Relaxed structures from a DFT study of the gas-phase protolysis IrF6 + (CH3)3CNH2 → Ir((CH3)3CNH)F5 + HF

They can include metastable forms and fragments. Learned potentials proposed many of the starting structures.

A free molecule (4 C, 5 F, 10 H, 1 Ir and 1 N atoms, doublet), relaxed in ωB97X-D3(BJ):
21
pbc="F F F"
Ir 2.208 0.66 0
C -0.453 -1.61 0.476
H -0.296 -1.678 1.563
H 0.447 -1.965 -0.04
H -1.304 -2.251 0.202
C -0.796 -0.163 0.06
C -2.06 0.334 0.767
H -1.951 0.276 1.861
H -2.917 -0.291 0.479
H -2.291 1.374 0.483
C -0.932 -0.058 -1.475
H -1.788 -0.678 -1.781
H -1.121 0.981 -1.782
H -0.026 -0.422 -1.975
N 0.318 0.681 0.451
H 0.091 1.45 1.09
F 2.301 2.158 1.161
F 1.883 1.782 -1.434
F 2.541 -0.474 1.423
F 2.104 -0.836 -1.162
F 4.043 0.73 -0.368

A free molecule (4 C, 5 F, 10 H, 1 Ir and 1 N atoms, quartet), relaxed in ωB97X-D3(BJ):
21
pbc="F F F"
Ir 0.766 -2.21 0.184
C -1.726 1.378 0.042
H -1.655 2.456 -0.162
H -2.412 0.938 -0.699
H -2.155 1.254 1.049
C -0.335 0.741 -0.049
C 0.608 1.341 1.013
H 1.607 0.889 0.961
H 0.697 2.421 0.826
H 0.204 1.191 2.025
C 0.244 0.9 -1.465
H -0.405 0.414 -2.208
H 0.303 1.974 -1.697
H 1.249 0.467 -1.543
N -0.48 -0.685 0.245
H -1.406 -0.961 0.571
F 1.052 -2.074 2.046
F 0.538 -2.387 -1.681
F -0.751 -3.218 0.503
F 1.853 -3.732 0.163
F 2.206 -1.095 -0.121

The products' complex (4 C, 6 F, 11 H, 1 Ir and 1 N atoms, quartet), relaxed in ωB97X-D3(BJ):
23
pbc="F F F"
Ir 2.179 0.343 -0.427
F 2.15 2.24 -0.729
F 1.622 0.044 -2.158
F 2.621 0.715 1.328
F 3.98 0.317 -0.938
F 2.248 -1.509 -0.137
F 0.379 3.159 0.842
C -0.789 -1.377 1.305
H -0.818 -0.8 2.241
H -1.661 -2.048 1.28
H 0.129 -1.981 1.281
C -0.863 -0.447 0.067
C -0.817 -1.264 -1.223
H -1.701 -1.917 -1.252
H -0.838 -0.611 -2.106
H 0.081 -1.893 -1.271
C -2.12 0.433 0.128
H -2.154 1.125 -0.726
H -3.014 -0.207 0.095
H -2.153 1.023 1.058
N 0.29 0.428 0.212
H 0.146 1.178 0.897
H 1.103 3.047 0.232

The reactants' complex (4 C, 6 F, 11 H, 1 Ir and 1 N atoms, quartet), relaxed in ωB97X-D3(BJ):
23
pbc="F F F"
Ir -2.932 0.937 0.663
F -1.415 -0.015 1.386
F -1.815 2.435 0.585
F -2.274 0.485 -1.116
F -3.501 1.41 2.376
F -3.909 -0.613 0.675
F -4.35 1.917 -0.062
C 0.537 -1.697 -0.625
H 0.09 -1.663 -1.631
H -0.251 -1.932 0.103
H 1.295 -2.493 -0.609
C 1.2 -0.362 -0.272
C 2.28 0.014 -1.322
H 2.738 0.988 -1.095
H 3.062 -0.758 -1.289
H 1.856 0.043 -2.336
C 1.792 -0.358 1.141
H 2.242 0.619 1.381
H 2.581 -1.121 1.206
H 1.011 -0.584 1.881
N 0.201 0.674 -0.36
H -0.686 0.566 -0.906
H 0.248 1.508 0.225
